Relaxed crystal structures

IrVO4 (I41md), relaxed in r2SCAN:
{"group": "I4_1md", "cell": {"a": 6.548, "c": 5.752}, "sites": [["V", "4a", 0, 0, 0], ["Ir", "4a", 0, 0, 0.4745], ["O", "8b", 0, 0.3106, -0.002], ["O", "8b", 0, 0.2951, 0.4608]]}

Ir3V2O10 (P42/mnm), relaxed in r2SCAN:
{"group": "P4_2/mnm", "cell": {"a": 4.501, "c": 15.227}, "sites": [["Ir", "2a", 0, 0, 0], ["V", "4e", 0, 0, 0.2018], ["Ir", "4e", 0, 0, 0.3969], ["O", "4f", 0.3062, 0.3062, 0], ["O", "8j", 0.2998, 0.2998, 0.2049], ["O", "8j", 0.3095, 0.3095, 0.3953]]}

Cu11V4O16 (P-4m2), relaxed in r2SCAN:
{"group": "P-4m2", "cell": {"a": 6.351, "c": 8.924}, "sites": [["Cu", "1b", 0.5, 0.5, 0], ["Cu", "2g", 0, 0.5, 0.5609], ["Cu", "8l", 0.2221, 0.2138, 0.2468], ["V", "2g", 0, 0.5, 0.0157], ["V", "1d", 0, 0, 0.5], ["V", "1c", 0.5, 0.5, 0.5], ["O", "4j", 0.2399, 0, 0.6022], ["O", "4k", 0.2848, 0.5, 0.6198], ["O", "4j", 0.2843, 0, 0.1003], ["O", "4k", 0.2292, 0.5, 0.1271]]}

Sr7V8O24 (Pm-3m), relaxed in r2SCAN:
{"group": "Pm-3m", "cell": {"a": 7.627}, "sites": [["Sr", "1b", 0.5, 0.5, 0.5], ["Sr", "3c", 0, 0.5, 0.5], ["Sr", "3d", 0.5, 0, 0], ["V", "8g", 0.2453, 0.2453, 0.2453], ["O", "12i", 0, 0.2522, 0.2522], ["O", "12j", 0.5, 0.249, 0.249]]}

NaV6O15 (Cm), relaxed in r2SCAN:
{"group": "Cm", "cell": {"a": 15.435, "b": 3.585, "c": 10.059, "beta": 110.07}, "sites": [["Na", "2a", 1.0011, 0, 0.4043], ["V", "2a", 0.3378, 0, 0.1036], ["V", "2a", 0.6602, 0, 0.8935], ["V", "2a", 0.1146, 0, 0.1154], ["V", "2a", 0.8822, 0, 0.881], ["V", "2a", 0.2904, 0, 0.4106], ["V", "2a", 0.7137, 0, 0.5893], ["O", "2a", -0.0002, 0, -0.0002], ["O", "2a", 0.8155, 0, 0.0586], ["O", "2a", 0.185, 0, 0.944], ["O", "2a", 0.6336, 0, 0.0744], ["O", "2a", 0.3661, 0, 0.9254], ["O", "2a", 0.437, 0, 0.2248], ["O", "2a", 0.5617, 0, 0.7781], ["O", "2a", 0.264, 0, 0.2234], ["O", "2a", 0.7358, 0, 0.7774], ["O", "2a", 0.1071, 0, 0.2703], ["O", "2a", 0.8893, 0, 0.7277], ["O", "2a", 0.2456, 0, 0.576], ["O", "2a", 0.7584, 0, 0.4261], ["O", "2a", 0.3997, 0, 0.4685], ["O", "2a", 0.6041, 0, 0.5221]]}

LiV6O15 (Cm), relaxed in r2SCAN:
{"group": "Cm", "cell": {"a": 15.446, "b": 3.569, "c": 10.062, "beta": 111.44}, "sites": [["Li", "2a", 1.0219, 0, 0.3686], ["V", "2a", 0.3421, 0, 0.1114], ["V", "2a", 0.6592, 0, 0.8898], ["V", "2a", 0.1157, 0, 0.1123], ["V", "2a", 0.8785, 0, 0.8801], ["V", "2a", 0.2923, 0, 0.4143], ["V", "2a", 0.7098, 0, 0.5832], ["O", "2a", 0.0007, 0, 0.0002], ["O", "2a", 0.8191, 0, 0.0639], ["O", "2a", 0.1848, 0, 0.9441], ["O", "2a", 0.6358, 0, 0.073], ["O", "2a", 0.3661, 0, 0.9289], ["O", "2a", 0.4437, 0, 0.2352], ["O", "2a", 0.5587, 0, 0.7747], ["O", "2a", 0.2682, 0, 0.2263], ["O", "2a", 0.7328, 0, 0.7755], ["O", "2a", 0.1107, 0, 0.27], ["O", "2a", 0.8855, 0, 0.7274], ["O", "2a", 0.2428, 0, 0.576], ["O", "2a", 0.758, 0, 0.4276], ["O", "2a", 0.4012, 0, 0.4798], ["O", "2a", 0.599, 0, 0.5071]]}

V5WO15 (Cm), relaxed in SCAN:
{"group": "Cm", "cell": {"a": 15.341, "b": 3.629, "c": 10.143, "beta": 109.44}, "sites": [["V", "2a", 0.338, 0, 0.103], ["V", "2a", 0.6625, 0, 0.8845], ["W", "2a", 0.1154, 0, 0.1165], ["V", "2a", 0.8733, 0, 0.8754], ["V", "2a", 0.2908, 0, 0.4142], ["V", "2a", 0.7103, 0, 0.577], ["O", "2a", 0.9978, 0, 1.0063], ["O", "2a", 0.8127, 0, 0.053], ["O", "2a", 0.1795, 0, 0.9451], ["O", "2a", 0.6353, 0, 0.0757], ["O", "2a", 0.3645, 0, 0.9226], ["O", "2a", 0.4375, 0, 0.2123], ["O", "2a", 0.562, 0, 0.7783], ["O", "2a", 0.2629, 0, 0.2199], ["O", "2a", 0.7339, 0, 0.7743], ["O", "2a", 0.1095, 0, 0.2806], ["O", "2a", 0.8894, 0, 0.7302], ["O", "2a", 0.2453, 0, 0.5747], ["O", "2a", 0.7565, 0, 0.4194], ["O", "2a", 0.398, 0, 0.4718], ["O", "2a", 0.6031, 0, 0.5196]]}
